Relaxed structures from a DFT study of gaseous Al(iPr)Cl2; name: dichloro(isopropyl)aluminium

They can include metastable forms and fragments. An ion may have rearranged or come apart. Learned potentials proposed many of the starting structures.

The neutral form of Al(iPr)Cl2 (1 Al, 3 C, 2 Cl and 7 H atoms, singlet), relaxed in ωB97X-D3(BJ):
13
pbc="F F F"
Al 0.821 1.372 -0.846
C -0.016 -0.097 1.494
C -0.399 0.142 0.025
C -0.546 -1.17 -0.761
H 0.958 -0.607 1.579
H 0.058 0.844 2.063
H -0.761 -0.736 1.999
H -1.38 0.658 0.011
H 0.403 -1.732 -0.787
H -0.85 -0.998 -1.805
H -1.299 -1.829 -0.295
Cl 1.159 1.317 -2.907
Cl 1.852 2.837 0.231

The cation of Al(iPr)Cl2 (1 Al, 3 C, 2 Cl and 7 H atoms, charge +1, doublet), relaxed in ωB97X-D3(BJ):
13
pbc="F F F"
Al 0.867 1.418 -0.596
C 0.409 -0.136 1.224
C -0.593 0.027 0.099
C -0.883 -1.096 -0.831
H 1.209 -0.853 0.993
H 0.84 0.81 1.626
H -0.158 -0.512 2.102
H -1.399 0.759 0.273
H 0.015 -1.667 -1.106
H -1.422 -0.766 -1.732
H -1.572 -1.792 -0.305
Cl 0.361 3.317 -0.084
Cl 2.326 0.491 -1.663

The anion of Al(iPr)Cl2 (1 Al, 3 C, 2 Cl and 7 H atoms, charge -1, doublet), relaxed in ωB97X-D3(BJ):
13
pbc="F F F"
Al 0.578 1.835 -0.311
C -0.58 -0.213 1.459
C -0.514 0.179 -0.021
C 0.022 -0.979 -0.872
H 0.431 -0.416 1.856
H -1.013 0.591 2.079
H -1.187 -1.128 1.625
H -1.538 0.422 -0.368
H 1.059 -1.227 -0.587
H 0.034 -0.724 -1.945
H -0.583 -1.902 -0.749
Cl 0.648 2.219 -2.493
Cl 2.644 1.343 0.327
